Relaxed structures: Pnma Sr2Si(100) on R-3c Al2O3(01-12)

1 cell of Sr2Si(100) on 2 of Al2O3(01-12), with [010] along [01-1-1]; the film is strained by −0.1% and −0.7% in the plane and +0.3% along its normal. The learned potential PET-MAD placed the film on the substrate, for up to three pairs of terminations. DFT then relaxed up to 6 Å on each side of the interface, with the rest of the substrate held and the rest of the film rigid, and the same atoms of each slab alone.

The interface (40 Al, 60 O, 12 Si and 24 Sr atoms), relaxed in r2SCAN+rVV10:
136
Lattice="0 5.1145 0 -9.4981 0 0 0 0 53.76" pbc="T T F"
O -6.357 1.017 6.516
O -1.608 1.017 6.516
O -5.515 3.575 6.517
O -0.766 3.575 6.517
Al -4.884 0.123 6.924
Al -0.135 0.123 6.924
Al -6.988 2.68 6.924
Al -2.239 2.68 6.924
O -8.568 1.597 7.43
O -3.819 1.597 7.43
O -8.053 4.154 7.43
O -3.304 4.154 7.43
Al -7.141 0.474 8.205
Al -2.392 0.474 8.205
Al -9.48 3.032 8.206
Al -4.731 3.032 8.206
O -6.388 2.291 8.655
O -1.639 2.291 8.655
O -5.484 4.849 8.655
O -0.735 4.849 8.655
O -7.86 0.562 9.931
O -3.111 0.562 9.931
O -8.762 3.118 9.932
O -4.013 3.118 9.932
Al -7.122 2.348 10.317
Al -2.373 2.348 10.317
Al -4.75 4.905 10.318
Al -0.001 4.905 10.318
O -5.669 1.233 11.025
O -0.92 1.233 11.025
O -6.203 3.791 11.025
O -1.454 3.791 11.025
Al -7.124 0.119 11.733
Al -2.375 0.119 11.733
Al -4.749 2.676 11.733
Al 0 2.676 11.733
O -7.851 1.909 12.088
O -3.102 1.909 12.088
O -8.771 4.466 12.088
O -4.022 4.466 12.088
O -6.396 0.206 13.434
O -1.647 0.206 13.434
O -5.476 2.763 13.434
O -0.727 2.763 13.434
Al -7.124 1.996 13.789
Al -2.375 1.996 13.789
Al -4.749 4.553 13.789
Al 0 4.553 13.789
O -8.578 0.881 14.497
O -3.829 0.881 14.497
O -8.044 3.438 14.497
O -3.295 3.438 14.497
Al -4.749 2.323 15.205
Al 0 2.323 15.205
Al -7.124 4.881 15.205
Al -2.375 4.881 15.205
O -6.396 1.556 15.56
O -1.647 1.556 15.56
O -5.476 4.114 15.56
O -0.727 4.114 15.56
O -8.771 2.411 16.906
O -4.022 2.411 16.906
O -7.851 4.968 16.906
O -3.102 4.968 16.906
Al -7.124 1.643 17.261
Al -2.375 1.643 17.261
Al -4.749 4.201 17.261
Al 0 4.201 17.261
O -5.665 0.538 17.943
O -0.921 0.527 17.952
O -6.203 3.087 17.959
O -1.454 3.077 17.959
Al -2.381 4.515 18.645
Al -9.487 1.961 18.67
Al -4.757 1.969 18.679
Al -7.122 4.537 18.671
O -7.864 1.202 19.073
O -3.108 1.187 19.061
O -8.758 3.751 19.057
O -4.025 3.758 19.061
O -6.418 4.635 20.312
O -1.595 4.57 20.293
O -5.481 2.033 20.362
O -0.72 2.011 20.354
Al -4.878 3.865 20.747
Al -7.096 1.202 20.831
Al -2.367 1.26 20.754
Al -9.394 3.828 20.779
O -3.303 2.678 21.491
O -8.549 0.144 21.624
O -3.805 0.108 21.561
O -8.059 2.682 21.613
Al -2.273 4.116 21.898
Al -0.089 1.631 22.081
Al -4.81 1.692 22.107
O -6.25 0.739 22.549
O -1.573 0.671 22.468
O -5.543 3.337 22.458
O -0.797 3.296 22.482
Al -7.187 4.189 22.6
Sr -4.629 4.526 24.276
Sr -1.03 4.552 24.635
Si -7.682 4.385 25.337
Si -3.14 2.025 25.523
Sr -6.272 1.885 26.106
Sr -0.553 1.976 27.325
Sr -3.832 4.495 27.747
Sr -7.63 4.474 28.587
Si -5.936 1.929 29.455
Si -1.185 4.485 29.519
Sr -2.886 1.917 30.282
Sr -8.568 1.919 31.361
Sr -5.222 4.469 31.673
Sr -1.405 4.471 32.75
Si -3.1 1.899 33.513
Si -7.851 4.462 33.58
Sr -6.152 1.917 34.34
Sr -0.47 1.912 35.417
Sr -3.819 4.475 35.73
Sr -7.634 4.474 36.809
Si -5.936 1.929 37.572
Si -1.185 4.485 37.636
Sr -2.886 1.917 38.399
Sr -8.568 1.919 39.478
Sr -5.222 4.469 39.79
Sr -1.405 4.471 40.867
Si -3.1 1.899 41.63
Si -7.851 4.462 41.697
Sr -6.15 1.904 42.398
Sr -0.473 1.908 43.568
Sr -3.798 4.46 43.93
Sr -7.482 4.465 44.902
Si -5.936 1.909 45.55
Si -1.088 4.463 46.002
Sr -3.156 1.906 46.771
Sr -8.742 1.904 47.261

The strained slab of Pnma Sr2Si(100) alone (12 Si and 24 Sr atoms), relaxed in r2SCAN+rVV10:
36
Lattice="0 5.1145 0 -9.4981 0 0 0 0 38.4" pbc="T T F"
Sr -5.13 4.5 7.519
Sr -1.218 4.495 7.949
Si -3.29 1.94 8.758
Si -7.93 4.499 9.231
Sr -6.383 1.942 9.864
Sr -0.58 1.94 10.792
Sr -3.897 4.494 11.225
Sr -7.738 4.501 12.357
Si -6.015 1.949 13.079
Si -1.263 4.504 13.143
Sr -2.965 1.936 13.906
Sr -8.647 1.938 14.986
Sr -5.301 4.488 15.297
Sr -1.484 4.491 16.374
Si -3.179 1.919 17.137
Si -7.93 4.481 17.203
Sr -6.231 1.936 17.964
Sr -0.549 1.931 19.041
Sr -3.898 4.494 19.354
Sr -7.713 4.494 20.433
Si -6.015 1.949 21.196
Si -1.263 4.504 21.26
Sr -2.965 1.936 22.023
Sr -8.647 1.938 23.103
Sr -5.301 4.488 23.414
Sr -1.484 4.491 24.491
Si -3.179 1.919 25.254
Si -7.93 4.481 25.321
Sr -6.228 1.924 26.022
Sr -0.552 1.927 27.192
Sr -3.877 4.479 27.554
Sr -7.561 4.484 28.526
Si -6.015 1.928 29.174
Si -1.167 4.482 29.626
Sr -3.235 1.926 30.395
Sr -8.82 1.923 30.885
